Relaxed crystal structures

Sc3AlTiGe3O14 (R-3m), no spin, relaxed in r2SCAN:
{"group": "R-3m", "cell": {"a": 6.751, "c": 16.506}, "sites": [["Sc", "9d", 0.5, 0, 0.5], ["Al", "3b", 0, 0, 0.5], ["Ti", "3a", 0, 0, 0], ["Ge", "9e", 0.5, 0, 0], ["O", "6c", 0, 0, 0.1165], ["O", "18h", 0.1423, 0.8577, 0.4446], ["O", "18h", 0.1426, 0.8574, 0.6909]]}

Sc3AlTiGe3O14 (Cm), no spin, relaxed in r2SCAN:
{"group": "Cm", "cell": {"a": 11.661, "b": 6.759, "c": 6.8, "beta": 124.45}, "sites": [["Sc", "2a", 0, 0, 0], ["Sc", "4b", 0.229, 0.2507, 0.5255], ["Al", "2a", 0.4819, 0, 0.0022], ["Ti", "2a", 0.9463, 0, 0.4326], ["Ge", "2a", 0.4825, 0, 0.5051], ["Ge", "4b", 0.2301, 0.248, 0.9988], ["O", "2a", 0.0922, 0, 0.3799], ["O", "2a", 0.1624, 0, 0.95], ["O", "2a", 0.3887, 0, 0.651], ["O", "2a", 0.5668, 0, 0.3409], ["O", "2a", 0.8091, 0, 0.0907], ["O", "2a", 0.8657, 0, 0.6184], ["O", "4b", 0.1056, 0.2896, 0.0813], ["O", "4b", 0.106, 0.2924, 0.6746], ["O", "4b", 0.3538, 0.2105, 0.9123], ["O", "4b", 0.3672, 0.2236, 0.3316]]}
